Relaxed crystal structures

Ni6TiO8 (Fm-3m), relaxed in r2SCAN+U:
{"group": "Fm-3m", "cell": {"a": 8.375}, "sites": [["Ni", "24d", 0, 0.25, 0.25], ["Ti", "4a", 0, 0, 0], ["O", "8c", 0.25, 0.25, 0.25], ["O", "24e", 0.2339, 0, 0]]}

NiMo2O6 (Pbcn), relaxed in r2SCAN+U:
{"group": "Pbcn", "cell": {"a": 13.853, "b": 5.6, "c": 5.064}, "sites": [["Ni", "4c", 0, 0.1624, 0.25], ["Mo", "8d", 0.1592, 0.3294, 0.7676], ["O", "8d", 0.0948, 0.3907, 0.4209], ["O", "8d", 0.0782, 0.1201, 0.9046], ["O", "8d", 0.2562, 0.1213, 0.5804]]}

NiMo2O6 (Pbcn), relaxed in HSE06:
{"group": "Pbcn", "cell": {"a": 13.836, "b": 5.59, "c": 5.031}, "sites": [["Ni", "4c", 0, 0.1649, 0.25], ["Mo", "8d", 0.1596, 0.3295, 0.7686], ["O", "8d", 0.0958, 0.3918, 0.4223], ["O", "8d", 0.0787, 0.1218, 0.9021], ["O", "8d", 0.2561, 0.1252, 0.581]]}

NiMo2O6 (P42/mnm), relaxed in r2SCAN+U:
{"group": "P4_2/mnm", "cell": {"a": 4.574, "c": 9.43}, "sites": [["Ni", "2a", 0, 0, 0], ["Mo", "4e", 0, 0, 0.3391], ["O", "4f", 0.3061, 0.3061, 0], ["O", "8j", 0.2902, 0.2902, 0.3262]]}

NiMo2O6 (Pbcn), relaxed in r2SCAN+U:
{"group": "Pbcn", "cell": {"a": 4.611, "b": 16.999, "c": 4.999}, "sites": [["Mo", "4c", 0, 0.0552, 0.25], ["Ni", "4c", 0, 0.3868, 0.25], ["Mo", "4c", 0, 0.7188, 0.25], ["O", "8d", 0.2677, 0.13, 0.4063], ["O", "8d", 0.2753, 0.463, 0.4416], ["O", "8d", 0.2664, 0.7888, 0.4177]]}

NiMo2O6 (P42/mnm), relaxed in HSE06:
{"group": "P4_2/mnm", "cell": {"a": 4.663, "c": 8.79}, "sites": [["Ni", "2a", 0, 0, 0], ["Mo", "4e", 0, 0, 0.3536], ["O", "4f", 0.284, 0.284, 0], ["O", "8j", 0.2771, 0.2771, 0.3225]]}

NiMoO3 (P-1), relaxed in r2SCAN+U:
{"group": "P-1", "cell": {"a": 5.121, "b": 5.16, "c": 5.464, "alpha": 115.55, "beta": 91.81, "gamma": 119.52}, "sites": [["Ni", "2i", 0.152, 0.2982, 0.4459], ["Mo", "2i", 0.3311, 0.6961, 0.0519], ["O", "2i", 0.0675, 0.8202, 0.2523], ["O", "2i", 0.2617, 0.8021, 0.7509], ["O", "2i", 0.4451, 0.4963, 0.2385]]}

NiMo2O6 (C2/m), relaxed in r2SCAN+U:
{"group": "C2/m", "cell": {"a": 4.93, "b": 8.687, "c": 4.589, "beta": 92.48}, "sites": [["Ni", "2a", 0, 0, 0], ["Mo", "4h", 0, 0.3544, 0.5], ["O", "4i", 0.3319, 0, 0.7606], ["O", "8j", 0.1813, 0.1742, 0.2707]]}
